Relaxed surfaces of AuLiZn4Si4F30 (P-1)

Miller indices refer to the conventional cell with roughly a = 8.6 Å, b = 8.4 Å, c = 7.1 Å, alpha = 113.3°, beta = 109.4°, gamma = 80.6°. A slab's termination, or an adsorbate's site, needn't be the most stable one. Unless it was free, the lattice is the bulk crystal's, which may come from another functional.

A (2-10) slab (5 Au, 150 F, 5 Li, 20 Si and 20 Zn atoms), relaxed in r2SCAN with the first 76 atoms held:
200
Lattice="7.0877 0 0 2.4921 17.8389 0 0 0 31.937" pbc="T T F"
Zn 2.687 4.17 12.549
Si 2.51 7.69 12.451
Si 5.841 11.331 12.477
F 4.505 0.254 12.773
F 3.171 2.224 12.783
F 0.727 3.814 12.832
F 6.499 5.841 12.815
F 4.139 7.329 12.809
F 2.816 9.323 12.82
F 7.445 10.893 12.856
F 6.114 12.912 12.862
F 3.791 14.286 12.962
F 2.454 16.665 12.988
F 2.404 0.296 13.955
F 5.744 3.895 13.992
F 2.052 7.399 14.006
F 5.361 10.967 14.068
F 6.503 8.337 14.222
F 8.473 14.484 14.159
F 2.527 11.854 14.313
F 6.739 1.087 14.389
F 2.992 4.686 14.426
F 5.836 15.422 14.375
F 5.434 6.157 15.393
F 4.097 8.536 15.419
F 4.669 1.168 15.549
F 1.774 9.909 15.519
F 7.53 11.928 15.525
F 2.225 2.758 15.598
F 0.891 4.728 15.607
F 5.072 13.498 15.561
F 3.749 15.493 15.572
F 8.477 16.98 15.566
Zn 2.709 0.812 15.831
Si 2.047 11.49 15.904
Si 5.378 15.131 15.93
Si 6.263 0.757 16.007
Zn 6.054 4.243 15.962
Si 2.506 4.397 16.033
Li 2.277 7.944 15.969
Au 5.82 7.944 15.969
Zn 5.587 11.644 15.975
Zn 8.932 15.076 16.106
F 3.662 11.159 16.33
F 2.328 13.129 16.339
F 0.804 0.395 16.365
F 6.569 2.389 16.376
F 4.11 3.96 16.412
F 2.779 5.979 16.418
F 6.972 14.719 16.388
F 5.656 16.747 16.371
F 7.544 7.352 16.518
F 6.207 9.731 16.544
F 8.649 11.201 17.511
F 4.902 14.8 17.548
F 5.805 0.466 17.562
F 2.026 4.033 17.624
F 5.138 7.551 17.715
F 3.168 1.403 17.778
F 6.28 4.921 17.869
F 2.501 8.489 17.931
F 5.896 11.993 17.945
F 9.237 15.592 17.982
F 4.591 17.062 18.949
F 0.762 1.602 18.975
F 5.527 2.975 19.075
F 4.196 4.995 19.081
F 1.737 6.565 19.117
F 7.502 8.559 19.128
F 5.142 10.046 19.122
F 3.826 12.074 19.105
F 8.47 13.664 19.154
F 7.136 15.634 19.164
Zn 1.866 11.717 19.388
Si 5.8 4.557 19.46
Si 2.043 8.197 19.486
F 3.471 4.275 6.978
F 6.583 7.8 7.135
F 6.257 14.897 7.197
F 7.075 0.657 7.25
F 2.891 11.527 7.263
F 2.562 2.093 8.198
F 1.098 4.404 8.171
F 4.489 7.838 8.338
F 5.574 12.916 8.342
F 4.142 14.902 8.303
F 4.976 0.676 8.446
F 2.192 9.514 8.374
F 7.893 11.465 8.447
F 5.941 5.875 8.451
F 8.885 16.567 8.481
Au 2.858 3.92 8.722
Si 6.169 7.5 8.656
Si 5.805 14.576 8.711
Si 6.657 0.428 8.787
Si 2.455 11.167 8.767
Zn 2.264 14.694 8.819
Zn 3.132 0.276 8.989
Li 6.458 4.039 9.042
Zn 2.636 7.721 8.969
Zn 6.011 11.12 9.006
F 7.835 7.235 9.125
F 6.373 9.187 9.067
F 6.019 16.235 9.146
F 1.202 0.009 9.228
F 6.871 2.021 9.211
F 3.15 5.746 9.229
F 4.062 10.769 9.224
F 7.468 14.256 9.152
F 4.61 3.42 9.271
F 2.671 12.789 9.276
F 5.745 7.301 10.325
F 5.372 14.286 10.291
F 6.215 0.088 10.437
F 2.009 10.792 10.4
F 2.244 3.586 10.538
F 2.792 15.296 10.703
F 3.392 0.993 10.791
F 6.685 4.531 10.837
F 3.017 8.041 10.854
F 6.331 11.623 10.879
F 8.776 13.093 11.841
F 7.438 15.46 11.849
F 5.121 16.856 11.94
F 1.287 1.017 11.968
F 5.921 2.595 12.001
F 4.595 4.582 12.017
F 2.244 6.08 11.993
F 8.009 8.094 11.977
F 5.566 9.69 12.039
F 4.225 11.657 12.05
Zn 6.036 7.733 12.227
Li 5.61 14.849 12.332
Si 2.89 0.591 12.364
Zn 6.424 0.729 12.366
Si 6.221 4.223 12.387
Zn 2.296 11.17 12.385
Au 9.158 14.879 12.422
Au 2.482 1.009 19.515
Li 6.031 1.039 19.605
Zn 2.257 4.718 19.552
Si 5.42 11.664 19.55
Zn 5.216 15.158 19.571
Si 8.751 15.296 19.573
Zn 5.605 8.154 19.71
F 7.416 4.231 19.887
F 6.075 6.198 19.898
F 2.309 9.807 19.944
F 7.046 11.305 19.92
F 5.72 13.293 19.936
F 3.631 7.794 19.96
F 3.266 14.871 19.969
F 9.012 16.871 19.997
F 4.203 0.428 20.088
F 2.865 2.794 20.096
F 5.31 4.265 21.058
F 1.536 7.847 21.083
F 4.956 11.356 21.1
F 8.248 14.894 21.146
F 1.761 0.592 21.234
F 2.309 12.302 21.399
F 2.544 5.096 21.537
F 5.426 15.8 21.5
F 6.269 1.601 21.646
F 5.896 8.587 21.612
F 1.882 3.098 22.661
F 7.579 5.118 22.713
F 8.491 10.141 22.709
F 7.031 12.468 22.666
F 4.769 13.866 22.726
F 3.351 15.879 22.709
F 4.173 1.632 22.785
F 3.806 8.652 22.812
F 8.114 17.491 22.791
Zn 5.63 4.768 22.931
F 5.268 6.701 22.87
Li 5.182 11.849 22.895
Zn 8.509 15.612 22.948
Zn 1.918 8.167 22.968
Zn 2.289 1.193 23.118
Si 5.835 1.312 23.226
Si 2.098 4.721 23.17
Au 1.696 11.968 23.215
Si 4.984 15.46 23.15
Si 5.471 8.387 23.281
F 3.748 4.423 23.49
F 5.7 10.012 23.486
F 6.665 15.212 23.491
F 5.248 17.16 23.456
F 0.412 0.986 23.634
F 6.067 2.971 23.595
F 2.361 6.373 23.563
F 7.152 8.049 23.599
F 1.991 13.795 23.739
F 3.455 11.484 23.766
F 5.383 0.991 24.74
F 1.662 4.36 24.674
F 4.566 15.231 24.687
F 5.058 8.087 24.802
F 8.17 11.612 24.959
